Relaxed structures from a DFT study of a free-standing (201) film of 3 cation layers cut from antipolar orthorhombic (Pbca) Hf0.5Zr0.5O2; indexed on a 10.0 × 5.2 × 5.1 Å cell, Hf and Zr in alternate planes, bare

They can include metastable forms, forms that only their symmetry keeps from distorting, and reference structures, such as a clean host or a free molecule. Many lattices were held, and may come from another functional. Learned potentials proposed many of the starting structures, and made any amorphous part.

A film (6 Hf, 24 O and 6 Zr atoms), relaxed in r2SCAN+rVV10:
36
Lattice="5.2385 0 0 0 14.248 0 0 0 19.1" pbc="T T F"
O 2.7 5.381 7.029
O 2.985 12.692 7.005
O 2.561 9.022 7.437
O 1.472 1.892 7.499
O 4.019 1.887 7.578
Hf 2.753 0.258 7.686
Zr 2.726 3.563 7.719
Zr 2.314 10.964 7.924
O 0.589 11.926 7.924
Hf 3.069 7.15 8.106
O 4.864 6.515 8.449
O 1.429 14.227 9.246
O 4.059 14.183 9.248
O 1.367 3.725 9.295
O 4.038 3.798 9.327
Zr 0.116 1.872 9.363
O 2 6.28 9.53
O 3.684 11.093 9.532
Hf 0.058 12.473 9.785
O 1.201 10.571 9.869
Hf 0.115 5.422 10.08
O 3.537 8.168 10.054
Zr 0.056 9.116 10.814
Zr 2.74 0.113 10.915
Hf 2.664 3.574 10.945
O 1.44 1.831 11.032
O 3.973 1.843 10.993
O 0.423 7.164 11.266
Hf 2.695 10.996 11.325
O 1.441 12.689 11.315
O 3.778 5.329 11.418
Zr 2.456 7.012 11.357
O 3.939 12.828 11.45
O 1.335 4.828 11.682
O 1.874 9.127 11.907
O 4.365 10.16 12.095

A film (6 Hf, 24 O and 6 Zr atoms), relaxed in r2SCAN+rVV10:
36
Lattice="5.2385 0 0 0 14.248 0 0 0 19" pbc="T T F"
O 2.623 5.4 7.009
O 2.623 12.524 7.009
O 3.984 2.269 7.336
O 3.984 9.393 7.336
O 1.456 1.802 7.67
O 1.456 8.926 7.67
Hf 2.817 0.152 7.867
Zr 2.637 3.624 7.882
Hf 2.818 7.276 7.867
Zr 2.637 10.748 7.882
O 4.73 6.931 8.392
O 4.73 14.055 8.392
Zr 5.159 2.002 9.035
Zr 5.159 9.126 9.035
O 1.999 6.351 9.397
O 1.999 13.475 9.397
O 1.249 3.777 9.536
O 3.978 4.045 9.48
O 1.249 10.901 9.536
O 3.978 11.169 9.48
O 3.198 1.436 9.624
O 3.198 8.56 9.624
Hf 0.065 5.784 10.003
Hf 0.065 12.908 10.003
O 0.462 0.827 10.653
O 0.462 7.951 10.654
Hf 2.583 4.199 11.098
Hf 2.583 11.323 11.098
Zr 2.398 0.525 11.195
Zr 2.398 7.649 11.195
O 3.76 5.961 11.35
O 3.76 13.085 11.35
O 1.226 5.508 11.688
O 1.226 12.632 11.688
O 2.605 2.435 11.991
O 2.605 9.559 11.991

A film (6 Hf, 24 O and 6 Zr atoms), relaxed in r2SCAN+rVV10:
36
Lattice="5.2385 0 0 0 14.248 0 0 0 19.4" pbc="T T F"
O 3.191 2.206 6.99
O 2.556 13.09 7.055
O 1.063 8.389 7.535
O 1.203 5.448 7.734
O 3.687 9.771 7.666
O 3.685 5.494 7.829
Hf 2.421 0.63 7.912
Zr 2.43 3.729 8.02
Zr 2.499 11.365 8.032
Hf 2.401 7.098 8.194
O 1.029 2.085 8.257
O 0.516 11.411 8.469
Zr 5.172 9.279 8.88
Hf 5.072 5.433 9.32
O 3.678 0.714 9.47
O 3.907 3.529 9.468
O 4.022 7.505 9.47
O 1.105 14.066 9.611
O 1.95 9.751 9.713
O 3.282 12.231 9.666
O 1.298 3.95 9.937
O 1.414 6.827 9.94
Zr 0.127 1.93 10.159
Hf 0.042 12.355 10.294
O 4.698 10.367 10.808
O 4.147 5.448 11.137
Zr 2.645 14.081 11.091
Hf 2.754 10.411 11.301
O 1.831 1.732 11.383
Hf 2.854 3.688 11.37
Zr 2.714 6.839 11.521
O 1.661 12.171 11.623
O 4.41 13.52 11.692
O 4.377 2.504 11.791
O 2.674 8.698 12.286
O 2.021 5.251 12.41
